Relaxed structures: amorphous Sn33In26Al24Ga17 oxide

A learned potential made each cell by melting and quenching, and DFT then relaxed it at 0 K.

A cell of the glass, with its volume free (Al9Ga7In10O63Sn12), relaxed in r2SCAN+rVV10:
101
Lattice="10.6782 0 0 0 10.6782 0 0 0 10.6782" pbc="T T T"
Sn 2.83 6.535 0.013
In 0.369 3.547 0.083
O 0.885 6.912 0.341
O 7.403 6.474 0.44
Al 7.425 10.131 0.599
O 5.862 0.293 0.707
Sn 1.989 0.68 0.714
O 9.75 5.05 0.733
O 4.733 3.175 0.786
O 2.217 2.829 0.911
Ga 4.626 9.411 1.191
Al 9.787 0.882 1.29
O 3.327 8.025 1.447
O 6.271 8.504 1.406
Sn 8.316 3.816 1.529
Al 5.545 1.764 1.593
In 0.891 8.584 1.618
O 9.514 8.136 1.716
O 9.847 2.591 1.756
O 2.778 5.633 1.831
O 3.514 0.1 1.859
Ga 3.389 3.95 1.93
O 0.53 0.021 2.059
O 7.127 2.311 2.13
Ga 6.79 6.672 2.336
O 8.323 10.585 2.255
O 7.62 4.967 3.019
Al 3.466 7.234 3.054
O 5.123 6.422 3.188
O 5.457 1.088 3.322
Ga 8.84 9.013 3.264
Al 7.285 0.973 3.43
O 4.339 3.918 3.464
O 1.754 8.412 3.521
O 7.584 7.722 3.697
O 2.468 1.678 3.781
O 4.378 8.8 3.829
In 2.839 10.275 3.755
O 0.457 4.175 3.907
O 8.365 2 4.441
O 2.841 6.312 4.496
O 10.043 9.628 4.545
In 4.32 2.237 4.621
O 7.339 10.227 4.604
Ga 1.283 2.781 4.681
Ga 1.11 5.624 4.769
Sn 6.119 8.577 4.778
O 10.585 7.033 4.882
In 7.808 3.927 4.962
Sn 4.52 5.288 5.022
Al 0.771 8.667 5.121
In 9.336 0.594 5.636
O 5.748 3.628 5.643
O 2.747 3.708 5.645
O 1.979 10.003 5.585
O 5.907 6.651 5.711
O 0.511 1.682 5.953
O 8.451 5.345 6.316
O 4.203 1.324 6.468
O 5.57 9.187 6.595
O 0.779 5.313 6.684
Sn 9.922 6.748 6.869
O 8.138 7.831 6.884
O 0.62 8.231 6.932
Sn 2.17 0.784 7.015
O 3.846 5.753 6.998
O 7.757 2.529 7.145
Al 6.989 6.404 7.131
Sn 5.829 2.211 7.414
Sn 2.372 4.468 7.524
O 8.648 10.619 7.459
In 4.171 7.81 7.642
Sn 7.185 9.362 7.933
O 3.173 9.853 8.008
O 0.687 0.064 8.13
O 6.688 5.008 8.141
O 2.244 2.535 8.17
O 5.928 0.414 8.447
In 8.534 4.13 8.409
O 6.125 7.465 8.426
O 4.803 3.276 8.734
O 9.476 6.031 8.739
O 2.516 7.346 8.849
Sn 1.157 8.9 8.805
In 9.705 1.046 8.909
O 10.194 3.093 8.866
Al 4.409 10.475 9.158
O 10.007 8.554 9.507
O 2.448 4.644 9.636
Ga 3.329 2.845 9.807
O 7.42 8.991 9.9
O 3.476 1.009 10.005
In 5.859 4.634 10.002
O 4.728 8.972 9.992
Al 6.134 7.71 10.3
O 7.572 3.58 10.358
O 4.852 6.331 10.508
O 8.644 0.564 10.619
O 0.345 1.361 10.57
Sn 9.5 6.936 10.614
O 1.799 9.53 10.603

A cell of the glass, with its volume free (Al9Ga6In9O62Sn13), relaxed in r2SCAN+rVV10:
99
Lattice="10.7182 0 0 0 10.7182 0 0 0 10.7182" pbc="T T T"
O 5.824 2.958 0.108
Al 4.984 1.382 0.16
In 2.212 8.585 0.405
O 1.103 5.019 0.784
O 3.136 6.725 0.792
O 5.606 6.02 0.947
O 2.09 10.63 0.872
O 8.309 9.77 0.975
Sn 0 3.286 1.186
O 7.843 4.709 1.211
Ga 5.162 4.207 1.412
Al 7.497 6.455 1.356
Sn 9.907 8.609 1.438
O 4.296 8.93 1.362
O 8.539 2.285 1.541
O 4.86 0.887 1.867
O 3.444 4.166 1.884
Ga 8.66 0.519 2.05
Al 4.728 7.292 1.952
Al 2.409 5.565 2.068
O 9.161 6.894 2.087
O 1.033 8.08 2.144
Al 1.279 0.573 2.28
O 10.376 10.501 2.329
O 6.497 7.753 2.393
O 1.039 2.299 2.613
Al 4.022 10.212 2.577
O 6.152 3.561 2.789
Al 7.983 3.786 2.825
O 9.822 4.07 2.861
O 7.418 0.003 3.336
O 3.668 6.697 3.265
O 1.208 5.366 3.391
O 2.432 10.436 3.369
In 6.103 1.644 3.555
O 7.794 5.441 3.735
Sn 9.838 6.063 3.816
Ga 6.71 9.024 3.759
O 4.918 9.538 4.016
In 1.212 8.845 4.09
O 7.873 2.599 4.245
Sn 0.645 3.603 4.393
O 9.964 7.981 4.427
O 4.528 1.402 4.804
Al 6.674 5.228 5.052
O 0.163 10.294 5.163
O 10.322 2.099 5.259
O 1.97 2.321 5.269
Sn 3.657 6.634 5.294
O 10.236 4.949 5.406
O 7.502 8.699 5.389
Sn 3.745 3.097 5.534
O 5.461 4.02 5.452
O 5.7 6.634 5.513
O 1.836 7.567 5.585
O 2.849 4.873 5.667
Sn 9.334 9.315 5.926
In 4.301 10.375 5.947
Sn 8.581 2.508 6.104
Ga 0.909 0.963 6.199
O 7.676 4.552 6.332
O 2.35 10.371 6.6
O 8.687 0.385 6.695
O 3.987 8.101 6.759
O 6.851 2.095 7.129
In 6.245 8.037 7.171
O 5.876 10.125 7.208
O 4.087 2.491 7.393
O 8.077 7.014 7.542
Sn 1.98 8.478 7.456
O 10.532 8.662 7.493
O 9.585 3.405 7.636
In 5.914 3.855 7.614
Ga 8.726 5.145 7.742
O 0.554 1.216 8.031
Sn 7.277 0.481 8.238
O 10.115 6.082 8.616
O 1.476 3.645 8.829
O 2.228 6.741 8.796
O 7.968 9.418 8.834
Ga 3.242 3.201 8.854
O 4.397 4.643 8.879
Al 10.26 2.414 8.991
O 7.33 4.604 8.979
Sn 9.242 7.885 8.987
O 5.477 7.934 9.196
O 2.423 9.383 9.191
O 8.501 1.71 9.403
Sn 0.93 5.379 9.547
In 1.794 0.604 9.627
In 4.248 6.459 9.719
O 6.049 0.307 9.98
O 3.488 1.797 10.026
O 9.823 3.898 10.179
Sn 7.817 3.337 10.45
O 10.711 8.302 10.364
In 6.626 9.065 10.539
O 0.309 1.769 10.591
O 7.974 7.371 10.597

A cell of the glass, with its volume free (Al9Ga7In10O63Sn12), relaxed in r2SCAN+rVV10:
101
Lattice="10.6979 0 0 0 10.6979 0 0 0 10.6979" pbc="T T T"
Al 7.794 4.854 0.029
In 5.214 8.984 0.284
In 1.223 9.459 0.336
O 6.559 1.591 0.362
Sn 8.412 7.794 0.374
O 1.274 3.348 0.541
In 0.137 5.089 0.58
O 4.164 5.32 0.724
In 8.113 0.285 1.001
O 3.211 8.712 0.977
Sn 0.132 1.69 1.084
O 6.427 7.368 1.239
In 3.239 3.486 1.303
O 8.936 6.064 1.309
O 6.708 4.405 1.362
O 10.182 10.404 1.385
Ga 6.287 2.661 1.859
Ga 5.479 5.808 1.926
O 6.079 9.917 2.013
O 9.086 2.129 2.118
O 8.502 8.821 2.174
O 4.568 2.34 2.498
O 1.213 9.214 2.549
O 0.198 5.107 2.709
O 1.202 1.872 2.874
Al 10.137 9.381 2.937
Ga 6.778 8.29 2.953
Sn 3.013 8.518 2.969
O 4.57 7.188 3.06
O 3.005 4.531 3.204
O 6.889 1.514 3.258
Sn 9.225 5.911 3.399
O 5.393 4.889 3.638
Ga 5.652 0.096 3.659
O 7.445 6.714 3.805
O 10.217 7.751 3.806
In 1.258 3.844 3.928
O 3.859 10.108 3.867
O 8.164 4.137 3.978
O 9.828 0.084 4.06
Sn 8.669 2.108 4.073
Al 3.943 5.928 4.351
In 4.391 3.002 4.529
O 2.498 7.17 4.454
O 6.489 9.269 4.526
Sn 0.817 0.964 4.723
O 10.433 2.802 4.97
O 2.646 1.847 5.146
Sn 6.792 5.204 5.074
Sn 0.658 7.024 5.312
O 5.247 0.998 5.377
O 9.647 5.817 5.441
O 1.605 9.899 5.519
O 5.397 6.662 5.646
O 3.784 4.678 5.675
Sn 3.457 0.065 5.829
O 1.353 5.123 5.753
O 8.135 1.388 5.881
O 6.128 3.392 5.861
Sn 5.973 8.446 6.308
O 0.342 0.947 6.737
Al 6.532 1.212 6.766
In 10.489 4.225 6.85
O 4.082 9.053 6.765
O 0.259 8.126 6.898
Al 2.758 4.873 7.094
O 7.352 5.223 7.053
Al 0.624 9.892 7.219
O 6.423 10.181 7.231
Al 9.329 1.178 7.274
O 7.629 8.046 7.467
O 2.924 0.402 7.763
O 1.716 3.604 7.819
Sn 5.898 3.977 7.823
O 5.375 2.032 7.937
O 9.503 2.848 7.897
O 2.317 6.435 7.853
O 9.611 10.153 7.882
Ga 8.304 6.447 8.014
O 10.036 5.866 8.245
O 4.228 4.838 8.281
O 7.767 1.192 8.353
Ga 7.867 9.83 8.393
Al 3.592 9.496 8.507
Sn 0.718 7.258 8.737
O 1.713 9.131 8.784
In 2.206 1.999 8.985
O 4.444 8.02 9.24
Al 8.576 2.628 9.397
O 7.086 3.742 9.409
Ga 5.243 1.484 9.738
In 3.538 6.244 9.696
O 4.594 10.479 9.682
O 7.679 6.386 9.776
O 3.838 2.579 10.197
O 10.222 8.177 10.211
O 7.488 9.418 10.211
O 9.391 1.382 10.34
O 1.502 6.384 10.421
O 1.489 0.772 10.533
O 9.283 3.981 10.464

A cell of the glass, with its volume free (Al9Ga5In10O62Sn13), relaxed in r2SCAN+rVV10:
99
Lattice="10.5785 0 0 0 10.5785 0 0 0 10.5785" pbc="T T T"
O 3.369 3.64 0.14
Al 9.476 6.138 0.142
O 2.726 0.857 0.52
Ga 3.267 5.475 0.495
Sn 7.074 8.344 0.455
O 5.358 1.612 0.667
O 0.737 2.95 0.704
O 8.604 4.595 0.668
In 0.955 8.721 0.74
Sn 4.337 10.113 0.837
O 8.765 1.298 0.931
O 4.892 6.124 1.036
Ga 6.611 5.115 1.09
Ga 2.449 2.492 1.31
O 10.546 6.814 1.488
Sn 9.518 3.134 1.6
O 7.546 6.664 1.555
O 5.557 8.703 1.819
O 2.832 8.894 1.998
O 8.264 8.998 2.007
O 2.456 5.761 2.203
O 0.388 10.112 2.259
Al 5.797 1.951 2.378
O 6.286 3.746 2.356
Sn 9.008 0.116 2.651
O 4.501 0.409 2.667
In 4.129 7.301 2.666
Al 0.733 5.848 2.791
O 10.228 4.446 3.005
O 2.562 2.134 3.093
O 7.054 0.843 3.157
O 9.649 1.92 3.188
In 2.202 10.529 3.387
In 7.427 7.763 3.459
O 5.785 6.536 3.708
Ga 5.996 4.754 3.926
O 5.164 2.259 4.184
Sn 5.541 0.158 4.416
O 0.969 6.675 4.368
Al 3.426 3.001 4.465
O 9.185 9.783 4.491
In 9.579 3.181 4.733
O 1.931 4.02 4.786
O 4.402 4.52 4.807
O 8.829 6.933 4.778
O 6.289 8.952 4.832
O 7.529 4.261 4.876
O 1.433 9.271 4.941
Sn 10.378 8.178 5.113
O 3.631 10.393 5.111
O 3.769 7.629 5.309
In 2.723 5.839 5.438
O 0.396 1.774 5.676
O 3.255 2.281 6.111
In 9.558 0.406 6.227
O 8.2 2.116 6.194
In 6.123 2.948 6.214
Al 2.723 9.067 6.191
O 10.195 4.312 6.304
Sn 8.546 5.49 6.276
O 5.649 0.835 6.41
O 6.687 6.255 6.487
Sn 5.582 7.914 6.455
Sn 1.479 3.191 6.606
Al 3.817 0.727 6.804
O 10.106 9.103 6.92
O 2.178 -0.001 7.221
O 2.042 5.052 7.312
O 4.304 9.289 7.339
O 9.787 6.674 7.361
O 2.161 7.812 7.462
O 7.196 8.776 7.461
O 7.821 4.227 7.715
O 4.982 3.813 7.754
Al 8.256 2.487 8.036
O 8.654 0.57 8.099
O 4.905 7.032 8.243
In 6.45 10.526 8.304
In 6.214 5.456 8.435
Sn 1.036 6.401 8.423
Sn 8.958 8.292 8.389
O 4.059 1.165 8.629
O 1.51 2.495 8.557
Al 3.505 7.985 8.724
O 6.704 1.948 8.755
Sn 2.145 0.488 9.146
O 9.491 2.551 9.3
Sn 5.009 2.741 9.558
Al 0.395 3.369 9.594
O 7.974 6.868 9.644
O 0.101 5.09 9.65
O 10.509 7.664 9.668
O 2.63 6.623 9.756
Ga 9.334 0.632 9.861
O 2.981 9.254 9.887
O 0.425 10.417 9.895
O 5.706 9.492 9.987
O 8.404 9.483 9.955
O 6.101 4.325 10.125

A cell of the glass, with its volume free (Al9Ga7In10O63Sn12), relaxed in r2SCAN+rVV10:
101
Lattice="10.7127 0 0 0 10.7127 0 0 0 10.7127" pbc="T T T"
O 10.239 3.192 0.48
O 0.881 8.804 0.49
Sn 8.841 1.691 0.621
O 4.183 9.413 0.597
O 9.039 6.381 0.678
O 4.736 1.277 0.838
Al 5.822 10.558 0.876
O 3.323 6.562 1
O 9.031 9.115 1.048
O 2.124 3.808 1.092
Sn 7.537 7.819 1.101
Al 5.984 2.54 1.22
Sn 2.323 10.045 1.16
O 7.091 1.079 1.417
O 5.986 6.538 1.565
O 7.769 3.502 1.709
In 9.527 4.731 1.783
O 10.123 1.111 2.041
Ga 2.224 5.432 2.049
O 6.218 9.161 1.969
In 10.479 7.929 2.149
In 1.191 2.352 2.342
Sn 4.547 7.831 2.339
O 0.506 6.024 2.404
O 2.332 0.629 2.681
O 5.377 3.122 2.739
O 2.778 8.728 2.746
O 8.374 7.5 3.042
O 10.411 3.656 3.289
O 0.225 9.404 3.445
Ga 7.074 3.433 3.467
O 3.302 5.55 3.542
Ga 9.964 0.243 3.61
O 2.203 3.018 4.165
In 4.2 3.688 4.34
O 4.879 7.681 4.261
O 7.975 2.176 4.397
In 2.141 10.052 4.368
O 6.326 4.663 4.606
Sn 7.839 8.494 4.641
Al 10.687 4.66 4.673
O 0.457 0.939 4.831
O 8.65 10.464 4.829
O 6.272 9.721 5.038
O 9.202 5.5 5.18
O 0.892 6.104 5.194
Ga 2.761 6.189 5.217
O 5.109 1.941 5.301
Sn 6.904 0.893 5.402
Al 1.323 2.295 5.501
O 9.445 8.239 5.837
Al 4.831 8.645 5.763
O 3.822 10.161 5.782
O 0.17 3.526 6.024
O 6.904 7.276 5.985
O 3.459 4.695 6.132
Sn 7.397 5.279 6.125
O 1.165 9.418 6.07
Al 10.15 6.694 6.247
O 3.258 7.582 6.318
In 10.026 10.218 6.615
O 2.325 1.627 6.744
Sn 4.261 1.118 6.936
O 8.058 3.499 7.052
O 6.477 1.024 7.393
Al 9.79 3.13 7.357
O 8.616 6.287 7.514
Sn 1.753 8.301 7.538
O 5.517 8.683 7.478
O 10.2 1.438 7.574
O 5.92 5.081 7.561
Al 4.193 4.603 7.689
O 0.439 6.836 7.715
O 8.19 9.858 7.674
Sn 7.422 8.01 7.976
O 4.685 2.901 8.121
O 0.528 9.716 8.546
In 1.345 0.977 8.605
O 3.658 0.353 8.7
Sn 6.727 3.474 8.651
O 10.21 4.167 8.72
Al 7.606 0.377 8.855
O 2.045 2.997 9.054
O 3.81 5.475 9.184
O 2.856 8.131 9.169
O 9.097 7.961 9.306
In 4.678 9.235 9.253
Sn 9.52 5.973 9.354
O 7.673 2.048 9.581
O 7.605 4.985 9.702
O 6.438 7.607 9.822
O 9.218 0.286 9.925
O 6.405 10.3 9.913
Ga 2.519 6.548 10.031
In 3.642 2.228 10.123
Ga 0.893 3.902 10.116
Ga 10.086 9.356 10.13
O 0.842 5.792 10.233
In 5.637 5.688 10.402
O 5.466 3.568 10.536
O 1.848 0.91 10.706

A cell of the glass, with its volume free (Al9Ga6In9O60Sn12), relaxed in r2SCAN+rVV10:
96
Lattice="10.5417 0 0 0 10.5417 0 0 0 10.5417" pbc="T T T"
O 0.882 3.969 0.034
O 9.368 9.852 0.22
O 3.852 0.151 0.38
Sn 6.01 6.327 0.37
O 0.993 0.684 0.619
In 7.728 2.822 0.634
O 3.233 2.958 0.627
O 7.925 7.313 0.626
In 7.297 9.424 0.692
O 10.402 6.59 0.949
O 5.858 1.975 1.138
O 6.792 4.705 1.292
O 2.264 5.646 1.419
Sn 1.914 7.589 1.683
O 3.608 8.595 1.757
Sn 0.516 4.717 1.924
Sn 10.201 10.487 2.02
O 9.333 3.774 2.071
O 8.376 1.266 2.166
O 5.541 6.872 2.291
In 4.283 2.22 2.377
O 6.094 9.584 2.47
In 9.131 7.313 2.568
O 0.676 8.705 2.821
O 8.712 9.309 2.79
Al 4.85 8.409 2.988
O 1.863 3.784 3.178
O 4.601 4.053 3.185
Sn 6.291 5.215 3.203
O 0.135 1.334 3.371
Ga 9.058 2.507 3.458
O 0.013 5.987 3.546
O 2.649 6.909 3.612
O 3.059 1.132 3.707
O 7.812 6.386 3.848
In 7.316 10.427 3.974
O 7.408 3.767 4.116
O 5.632 1.332 4.337
Sn 3.21 4.971 4.309
Sn 1.537 2.257 4.465
O 4.987 6.03 4.641
O 4.445 9.133 4.658
Al 4.206 0.363 4.838
O 10.216 3.416 4.883
Sn 1.159 7.305 4.882
O 8.334 1.558 5.038
In 9.025 5.229 5.153
Ga 6.699 2.656 5.46
O 2.809 3.322 5.672
O 1.927 5.636 5.761
O 9.964 7.156 5.787
O 7.561 9.554 5.859
O 0.882 1.227 6.088
Ga 5.799 6.017 6.258
O 3.42 0.098 6.441
O 2.124 8.247 6.384
Sn 9.671 2.246 6.534
O 5.592 4.165 6.455
O 7.632 6.097 6.643
Al 3.814 8.795 6.574
O 8.225 3.636 6.791
O 6.052 1.657 6.908
O 5.029 7.499 6.923
In 8.516 8.048 6.983
Ga 1.92 4.443 7.191
Al 1.914 0.487 7.345
O 0.261 3.615 7.649
In 7.156 0.149 7.707
O 9.177 0.737 7.77
Sn 5.077 3.042 8.033
Ga 7.58 4.838 8.214
O 0.915 9.827 8.198
O 3.349 3.983 8.334
In 1.326 7.796 8.424
O 7.124 8.763 8.366
O 3.969 8.909 8.523
Al 5.581 7.921 8.592
O 1.617 5.748 8.652
O 9.756 7.637 8.69
O 1.594 1.58 8.751
O 6.485 6.29 8.928
O 4.321 1.546 9.006
O 6.624 3.537 9.209
Al 10.233 3.789 9.328
O 9.013 5.08 9.447
Sn 10.35 0.525 9.453
O 6.839 0.42 9.844
O 9.363 2.345 9.868
Al 9.269 6.739 10.093
Sn 2.754 4.762 10.159
O 4.198 6.06 10.19
Al 5.295 1.018 10.343
Ga 2.589 1.45 10.308
O 2.074 8.284 10.346
O 5.508 8.336 10.404
Al 3.761 8.953 10.443
